Relaxed structures from a DFT study of the reaction MoCl5 → MoCl4* + Cl* (dissociative adsorption) on bare Ru(0001)

They can include metastable forms and reference structures, such as a clean host or a free molecule. Learned potentials proposed many of the starting structures, and made any amorphous part.

A slab (Ru64), relaxed in r2SCAN+rVV10 with the first 32 atoms held:
64
Lattice="10.788 0 0 -5.394 9.3427 0 0 0 27.5" pbc="T T F"
Ru 0 1.557 6
Ru 2.697 1.557 6
Ru 5.394 1.557 6
Ru 8.091 1.557 6
Ru -1.348 3.893 6
Ru 1.349 3.893 6
Ru 4.046 3.893 6
Ru 6.743 3.893 6
Ru -2.697 6.229 6
Ru 0 6.229 6
Ru 2.697 6.229 6
Ru 5.394 6.229 6
Ru -4.045 8.564 6
Ru -1.348 8.564 6
Ru 1.349 8.564 6
Ru 4.046 8.564 6
Ru 1.349 0.779 8.126
Ru 4.045 0.779 8.126
Ru 6.743 0.779 8.126
Ru 9.44 0.779 8.126
Ru 0 3.114 8.126
Ru 2.697 3.114 8.126
Ru 5.394 3.114 8.126
Ru 8.091 3.114 8.126
Ru -1.348 5.45 8.126
Ru 1.349 5.45 8.126
Ru 4.046 5.45 8.126
Ru 6.743 5.45 8.126
Ru -2.697 7.786 8.126
Ru 0 7.786 8.126
Ru 2.697 7.786 8.126
Ru 5.394 7.786 8.126
Ru -0.002 1.559 10.254
Ru 2.695 1.558 10.254
Ru 5.392 1.559 10.254
Ru 8.089 1.559 10.254
Ru -1.351 3.894 10.254
Ru 1.346 3.894 10.254
Ru 4.043 3.894 10.254
Ru 6.74 3.894 10.254
Ru -2.699 6.23 10.254
Ru -0.002 6.229 10.254
Ru 2.695 6.23 10.254
Ru 5.391 6.23 10.254
Ru -4.048 8.565 10.254
Ru -1.351 8.566 10.254
Ru 1.346 8.565 10.254
Ru 4.043 8.566 10.254
Ru 1.346 0.782 12.303
Ru 4.042 0.779 12.303
Ru 6.739 0.781 12.304
Ru 9.435 0.781 12.304
Ru -0.003 3.116 12.304
Ru 2.692 3.116 12.304
Ru 5.392 3.116 12.304
Ru 8.087 3.115 12.304
Ru -1.351 5.452 12.304
Ru 1.345 5.451 12.304
Ru 4.043 5.453 12.304
Ru 6.738 5.453 12.304
Ru -2.7 7.788 12.304
Ru -0.004 7.788 12.303
Ru 2.694 7.788 12.304
Ru 5.391 7.786 12.304

A slab (Cl5MoRu64, net moment 0.6 μB), relaxed in r2SCAN+rVV10 with the first 32 atoms held:
70
Lattice="10.788 0 0 -5.394 9.3427 0 0 0 27.5" pbc="T T F"
Ru 0 1.557 6
Ru 2.697 1.557 6
Ru 5.394 1.557 6
Ru 8.091 1.557 6
Ru -1.348 3.893 6
Ru 1.349 3.893 6
Ru 4.046 3.893 6
Ru 6.743 3.893 6
Ru -2.697 6.229 6
Ru 0 6.229 6
Ru 2.697 6.229 6
Ru 5.394 6.229 6
Ru -4.045 8.564 6
Ru -1.348 8.564 6
Ru 1.349 8.564 6
Ru 4.046 8.564 6
Ru 1.349 0.779 8.126
Ru 4.045 0.779 8.126
Ru 6.743 0.779 8.126
Ru 9.44 0.779 8.126
Ru 0 3.114 8.126
Ru 2.697 3.114 8.126
Ru 5.394 3.114 8.126
Ru 8.091 3.114 8.126
Ru -1.348 5.45 8.126
Ru 1.349 5.45 8.126
Ru 4.046 5.45 8.126
Ru 6.743 5.45 8.126
Ru -2.697 7.786 8.126
Ru 0 7.786 8.126
Ru 2.697 7.786 8.126
Ru 5.394 7.786 8.126
Ru 2.687 1.548 10.249
Ru 4.046 3.873 10.202
Ru 5.411 6.238 10.202
Ru -4.043 8.577 10.249
Ru -0.005 1.56 10.267
Ru 5.403 1.561 10.267
Ru 8.088 1.559 10.255
Ru -1.351 3.894 10.255
Ru 1.344 3.897 10.273
Ru 6.746 3.891 10.272
Ru -2.696 6.219 10.266
Ru 0.009 6.23 10.261
Ru 2.691 6.232 10.258
Ru -1.345 8.562 10.272
Ru 1.351 8.556 10.26
Ru 4.039 8.566 10.273
Ru 4.067 5.437 12.233
Ru 4.046 0.744 12.288
Ru 1.34 0.784 12.294
Ru 6.723 0.789 12.294
Ru 9.447 0.811 12.302
Ru -0.024 3.091 12.302
Ru 2.703 3.087 12.306
Ru 5.361 3.132 12.33
Ru 8.106 3.105 12.308
Ru -1.368 5.462 12.294
Ru 6.71 5.469 12.33
Ru -2.666 7.803 12.288
Ru -0.039 7.808 12.306
Ru 5.42 7.793 12.306
Ru 1.295 5.423 12.391
Ru 2.694 7.846 12.391
Cl 3.942 3.353 14.43
Cl 5.809 6.591 14.43
Mo 3.264 5.901 14.498
Cl 0.972 5.258 14.753
Cl 2.674 8.207 14.754
Cl 3.746 5.626 16.766

A slab (Cl5MoRu64, net moment 0.7 μB), relaxed in r2SCAN+rVV10 with the first 32 atoms held:
70
Lattice="10.788 0 0 -5.394 9.3427 0 0 0 27.5" pbc="T T F"
Ru 0 1.557 6
Ru 2.697 1.557 6
Ru 5.394 1.557 6
Ru 8.091 1.557 6
Ru -1.348 3.893 6
Ru 1.349 3.893 6
Ru 4.046 3.893 6
Ru 6.743 3.893 6
Ru -2.697 6.229 6
Ru 0 6.229 6
Ru 2.697 6.229 6
Ru 5.394 6.229 6
Ru -4.045 8.564 6
Ru -1.348 8.564 6
Ru 1.349 8.564 6
Ru 4.046 8.564 6
Ru 1.349 0.779 8.126
Ru 4.045 0.779 8.126
Ru 6.743 0.779 8.126
Ru 9.44 0.779 8.126
Ru 0 3.114 8.126
Ru 2.697 3.114 8.126
Ru 5.394 3.114 8.126
Ru 8.091 3.114 8.126
Ru -1.348 5.45 8.126
Ru 1.349 5.45 8.126
Ru 4.046 5.45 8.126
Ru 6.743 5.45 8.126
Ru -2.697 7.786 8.126
Ru 0 7.786 8.126
Ru 2.697 7.786 8.126
Ru 5.394 7.786 8.126
Ru 2.688 1.555 10.249
Ru -1.355 3.875 10.242
Ru 1.344 3.894 10.249
Ru -2.717 6.235 10.243
Ru 0.026 6.246 10.192
Ru -1.352 8.564 10.249
Ru -0.005 1.553 10.255
Ru 5.395 1.559 10.253
Ru 8.085 1.558 10.252
Ru 4.045 3.897 10.253
Ru 6.748 3.899 10.275
Ru 2.696 6.227 10.272
Ru 5.389 6.226 10.251
Ru -4.054 8.566 10.256
Ru 1.344 8.566 10.273
Ru 4.043 8.565 10.276
Ru -1.352 5.451 12.223
Ru 9.434 0.745 12.299
Ru 1.34 0.777 12.291
Ru 4.043 0.816 12.29
Ru 6.732 0.762 12.294
Ru 0.046 3.108 12.316
Ru 2.723 3.099 12.291
Ru 5.359 3.099 12.289
Ru 1.332 5.417 12.327
Ru 4.022 5.453 12.294
Ru -2.683 7.835 12.317
Ru -0.04 7.792 12.326
Ru 2.707 7.795 12.304
Ru 5.36 7.802 12.299
Ru 8.069 3.081 12.399
Ru 6.699 5.454 12.401
Cl 0.36 4.352 14.425
Cl -1.448 7.494 14.43
Mo -2.146 5.005 14.514
Cl 8.044 2.694 14.757
Cl 6.345 5.644 14.756
Cl -1.693 5.256 16.796

A slab (Cl5MoRu64, net moment 0.7 μB), relaxed in r2SCAN+rVV10 with the first 32 atoms held:
70
Lattice="10.788 0 0 -5.394 9.3427 0 0 0 27.5" pbc="T T F"
Ru 0 1.557 6
Ru 2.697 1.557 6
Ru 5.394 1.557 6
Ru 8.091 1.557 6
Ru -1.348 3.893 6
Ru 1.349 3.893 6
Ru 4.046 3.893 6
Ru 6.743 3.893 6
Ru -2.697 6.229 6
Ru 0 6.229 6
Ru 2.697 6.229 6
Ru 5.394 6.229 6
Ru -4.045 8.564 6
Ru -1.348 8.564 6
Ru 1.349 8.564 6
Ru 4.046 8.564 6
Ru 1.349 0.779 8.126
Ru 4.045 0.779 8.126
Ru 6.743 0.779 8.126
Ru 9.44 0.779 8.126
Ru 0 3.114 8.126
Ru 2.697 3.114 8.126
Ru 5.394 3.114 8.126
Ru 8.091 3.114 8.126
Ru -1.348 5.45 8.126
Ru 1.349 5.45 8.126
Ru 4.046 5.45 8.126
Ru 6.743 5.45 8.126
Ru -2.697 7.786 8.126
Ru 0 7.786 8.126
Ru 2.697 7.786 8.126
Ru 5.394 7.786 8.126
Ru 5.391 1.557 10.25
Ru 4.037 3.89 10.249
Ru -0.007 6.211 10.242
Ru 2.692 6.229 10.249
Ru -1.368 8.571 10.243
Ru 1.374 8.582 10.191
Ru -0.003 1.558 10.276
Ru 2.688 1.559 10.256
Ru 8.086 1.559 10.274
Ru -1.355 3.893 10.251
Ru 1.343 3.888 10.255
Ru 6.744 3.895 10.253
Ru -2.691 6.235 10.275
Ru 5.394 6.232 10.253
Ru -4.05 8.561 10.251
Ru 4.045 8.563 10.272
Ru -0.003 7.787 12.224
Ru 1.315 0.795 12.299
Ru 4.059 0.828 12.318
Ru 6.702 0.786 12.326
Ru 9.45 0.789 12.304
Ru -0.005 3.081 12.298
Ru 2.688 3.113 12.29
Ru 8.081 3.098 12.294
Ru 5.392 3.152 12.29
Ru 1.395 5.444 12.315
Ru 4.071 5.434 12.291
Ru 6.708 5.435 12.289
Ru 2.68 7.752 12.326
Ru 5.371 7.789 12.294
Ru -1.37 5.417 12.399
Ru -2.741 7.79 12.401
Cl 5.29 0.489 14.43
Cl 1.708 6.687 14.425
Mo -0.8 7.342 14.514
Cl -1.397 5.03 14.756
Cl -3.097 7.981 14.756
Cl -0.344 7.592 16.796

A slab (Cl5MoRu64, net moment 0.6 μB), relaxed in r2SCAN+rVV10 with the first 32 atoms held:
70
Lattice="10.788 0 0 -5.394 9.3427 0 0 0 27.5" pbc="T T F"
Ru 0 1.557 6
Ru 2.697 1.557 6
Ru 5.394 1.557 6
Ru 8.091 1.557 6
Ru -1.348 3.893 6
Ru 1.348 3.893 6
Ru 4.045 3.893 6
Ru 6.743 3.893 6
Ru -2.697 6.228 6
Ru 0 6.228 6
Ru 2.697 6.228 6
Ru 5.394 6.228 6
Ru -4.045 8.564 6
Ru -1.348 8.564 6
Ru 1.348 8.564 6
Ru 4.045 8.564 6
Ru 1.348 0.779 8.126
Ru 4.045 0.779 8.126
Ru 6.743 0.779 8.126
Ru 9.44 0.779 8.126
Ru 0 3.114 8.126
Ru 2.697 3.114 8.126
Ru 5.394 3.114 8.126
Ru 8.091 3.114 8.126
Ru -1.348 5.45 8.126
Ru 1.348 5.45 8.126
Ru 4.045 5.45 8.126
Ru 6.743 5.45 8.126
Ru -2.697 7.786 8.126
Ru 0 7.786 8.126
Ru 2.697 7.786 8.126
Ru 5.394 7.786 8.126
Ru 2.689 1.571 10.249
Ru 1.354 3.883 10.25
Ru -0.005 6.21 10.203
Ru -1.369 8.573 10.202
Ru 8.084 1.549 10.261
Ru -0.007 1.556 10.273
Ru 5.395 1.559 10.272
Ru -1.361 3.899 10.266
Ru 4.047 3.896 10.266
Ru 6.741 3.895 10.254
Ru -2.704 6.227 10.272
Ru 2.697 6.233 10.272
Ru 5.392 6.23 10.254
Ru -4.051 8.555 10.266
Ru 1.35 8.569 10.259
Ru 4.033 8.566 10.26
Ru -0.029 7.773 12.237
Ru 1.313 0.797 12.288
Ru 4.013 0.785 12.307
Ru 9.473 0.802 12.305
Ru -0.007 3.078 12.289
Ru 2.699 3.12 12.293
Ru 5.381 3.147 12.3
Ru 8.104 3.125 12.294
Ru 1.335 5.423 12.308
Ru 4.063 5.427 12.301
Ru 6.718 5.44 12.309
Ru -1.322 5.468 12.328
Ru -2.671 7.805 12.328
Ru 5.406 7.797 12.294
Ru 6.74 0.838 12.387
Ru 2.744 7.758 12.388
Cl 0.102 5.676 14.433
Cl -1.777 8.926 14.428
Mo 0.774 8.226 14.5
Cl 6.759 1.192 14.753
Cl 3.069 7.592 14.752
Cl 0.287 7.953 16.768

A slab (Cl5MoRu64, net moment 0.9 μB), relaxed in r2SCAN+rVV10 with the first 32 atoms held:
70
Lattice="10.788 0 0 -5.394 9.3427 0 0 0 27.5" pbc="T T F"
Ru 0 1.557 6
Ru 2.697 1.557 6
Ru 5.394 1.557 6
Ru 8.091 1.557 6
Ru -1.348 3.893 6
Ru 1.349 3.893 6
Ru 4.046 3.893 6
Ru 6.743 3.893 6
Ru -2.697 6.229 6
Ru 0 6.229 6
Ru 2.697 6.229 6
Ru 5.394 6.229 6
Ru -4.045 8.564 6
Ru -1.348 8.564 6
Ru 1.349 8.564 6
Ru 4.046 8.564 6
Ru 1.349 0.779 8.126
Ru 4.045 0.779 8.126
Ru 6.743 0.779 8.126
Ru 9.44 0.779 8.126
Ru 0 3.114 8.126
Ru 2.697 3.114 8.126
Ru 5.394 3.114 8.126
Ru 8.091 3.114 8.126
Ru -1.348 5.45 8.126
Ru 1.349 5.45 8.126
Ru 4.046 5.45 8.126
Ru 6.743 5.45 8.126
Ru -2.697 7.786 8.126
Ru 0 7.786 8.126
Ru 2.697 7.786 8.126
Ru 5.394 7.786 8.126
Ru 5.38 1.561 10.227
Ru 8.098 1.563 10.225
Ru 1.344 8.557 10.215
Ru 2.688 1.544 10.265
Ru 0.002 1.552 10.262
Ru -1.347 3.895 10.26
Ru 1.338 3.883 10.263
Ru 4.044 3.892 10.252
Ru 6.739 3.891 10.252
Ru -2.697 6.23 10.259
Ru -0.015 6.227 10.267
Ru 2.701 6.231 10.253
Ru 5.394 6.239 10.26
Ru -4.053 8.568 10.258
Ru -1.342 8.566 10.276
Ru 4.037 8.566 10.277
Ru 1.337 0.758 12.294
Ru 6.74 0.787 12.324
Ru -0.016 3.105 12.291
Ru 2.674 3.118 12.297
Ru 5.424 3.153 12.31
Ru 8.084 3.17 12.322
Ru 1.342 5.405 12.291
Ru 4.036 5.448 12.298
Ru -1.367 5.453 12.289
Ru 6.753 5.494 12.289
Ru -2.722 7.776 12.3
Ru -0.002 7.759 12.325
Ru 2.68 7.778 12.314
Ru 5.42 7.788 12.303
Ru 4.014 0.772 12.35
Ru 9.457 0.784 12.359
Cl 2.744 4.592 14.248
Mo 6.699 0.788 14.503
Cl 6.676 3.253 14.553
Cl 1.312 7.685 14.557
Cl 4.288 0.8 14.829
Cl 9.108 0.81 14.842

A slab (Cl5MoRu64, net moment 0.6 μB), relaxed in r2SCAN+rVV10 with the first 32 atoms held:
70
Lattice="10.788 0 0 -5.394 9.3427 0 0 0 27.5" pbc="T T F"
Ru 0 1.557 6
Ru 2.697 1.557 6
Ru 5.394 1.557 6
Ru 8.091 1.557 6
Ru -1.348 3.893 6
Ru 1.349 3.893 6
Ru 4.046 3.893 6
Ru 6.743 3.893 6
Ru -2.697 6.229 6
Ru 0 6.229 6
Ru 2.697 6.229 6
Ru 5.394 6.229 6
Ru -4.045 8.564 6
Ru -1.348 8.564 6
Ru 1.349 8.564 6
Ru 4.046 8.564 6
Ru 1.349 0.779 8.126
Ru 4.045 0.779 8.126
Ru 6.743 0.779 8.126
Ru 9.44 0.779 8.126
Ru 0 3.114 8.126
Ru 2.697 3.114 8.126
Ru 5.394 3.114 8.126
Ru 8.091 3.114 8.126
Ru -1.348 5.45 8.126
Ru 1.349 5.45 8.126
Ru 4.046 5.45 8.126
Ru 6.743 5.45 8.126
Ru -2.697 7.786 8.126
Ru 0 7.786 8.126
Ru 2.697 7.786 8.126
Ru 5.394 7.786 8.126
Ru 5.37 1.571 10.226
Ru 8.103 1.57 10.249
Ru -1.354 3.894 10.242
Ru 2.696 6.22 10.235
Ru 1.347 8.545 10.194
Ru -0.011 1.557 10.272
Ru 2.694 1.558 10.273
Ru 1.334 3.889 10.275
Ru 4.044 3.899 10.253
Ru 6.737 3.884 10.273
Ru -2.698 6.229 10.253
Ru -0.015 6.231 10.283
Ru 5.397 6.224 10.261
Ru -4.048 8.571 10.25
Ru -1.352 8.569 10.255
Ru 4.045 8.578 10.258
Ru 6.751 0.788 12.225
Ru 4.011 0.744 12.322
Ru 1.352 0.782 12.298
Ru 0.016 3.119 12.301
Ru 2.662 3.098 12.291
Ru 1.336 5.445 12.32
Ru -1.358 5.464 12.29
Ru 4.024 5.471 12.305
Ru 6.74 5.494 12.288
Ru -2.736 7.776 12.296
Ru -0.016 7.839 12.313
Ru 2.689 7.768 12.281
Ru 5.434 7.796 12.283
Ru 9.462 0.752 12.372
Ru 5.359 3.139 12.38
Ru 8.1 3.172 12.403
Cl 2.67 6.205 14.243
Mo 6.982 1.695 14.397
Cl -0.138 9.159 14.505
Cl 8.405 3.64 14.733
Cl 8.983 0.412 14.82
Cl 5.108 3.145 14.804

A slab (Cl5MoRu64, net moment 0.9 μB), relaxed in r2SCAN+rVV10 with the first 32 atoms held:
70
Lattice="10.788 0 0 -5.394 9.3427 0 0 0 27.5" pbc="T T F"
Ru 0 1.557 6
Ru 2.697 1.557 6
Ru 5.394 1.557 6
Ru 8.091 1.557 6
Ru -1.348 3.893 6
Ru 1.348 3.893 6
Ru 4.045 3.893 6
Ru 6.743 3.893 6
Ru -2.697 6.228 6
Ru 0 6.228 6
Ru 2.697 6.228 6
Ru 5.394 6.228 6
Ru -4.045 8.564 6
Ru -1.348 8.564 6
Ru 1.348 8.564 6
Ru 4.045 8.564 6
Ru 1.348 0.779 8.126
Ru 4.045 0.779 8.126
Ru 6.743 0.779 8.126
Ru 9.44 0.779 8.126
Ru 0 3.114 8.126
Ru 2.697 3.114 8.126
Ru 5.394 3.114 8.126
Ru 8.091 3.114 8.126
Ru -1.348 5.45 8.126
Ru 1.348 5.45 8.126
Ru 4.045 5.45 8.126
Ru 6.743 5.45 8.126
Ru -2.697 7.786 8.126
Ru 0 7.786 8.126
Ru 2.697 7.786 8.126
Ru 5.394 7.786 8.126
Ru 2.692 1.549 10.215
Ru 1.334 3.897 10.226
Ru 4.052 3.898 10.225
Ru 0.006 1.56 10.276
Ru 5.386 1.559 10.276
Ru 8.084 1.562 10.258
Ru -1.358 3.88 10.265
Ru 6.745 3.888 10.261
Ru -2.708 6.219 10.263
Ru -0.001 6.227 10.253
Ru 2.694 6.226 10.252
Ru 5.395 6.231 10.259
Ru -4.061 8.563 10.267
Ru -1.344 8.567 10.253
Ru 1.348 8.574 10.26
Ru 4.045 8.566 10.259
Ru 1.347 0.752 12.324
Ru 4.029 0.77 12.314
Ru 6.769 0.782 12.302
Ru 9.414 0.77 12.3
Ru -0.031 3.107 12.35
Ru 2.693 3.122 12.321
Ru 8.079 3.092 12.294
Ru 6.726 5.442 12.29
Ru -1.371 5.454 12.298
Ru 1.379 5.488 12.311
Ru 4.038 5.507 12.323
Ru -2.704 7.741 12.291
Ru -0.01 7.784 12.298
Ru 2.707 7.831 12.289
Ru 5.376 7.788 12.289
Ru 5.413 3.119 12.359
Cl -1.301 6.927 14.248
Mo 2.66 3.128 14.501
Cl 2.666 0.682 14.555
Cl 2.637 5.593 14.553
Cl 0.249 3.133 14.828
Cl 5.069 3.143 14.842
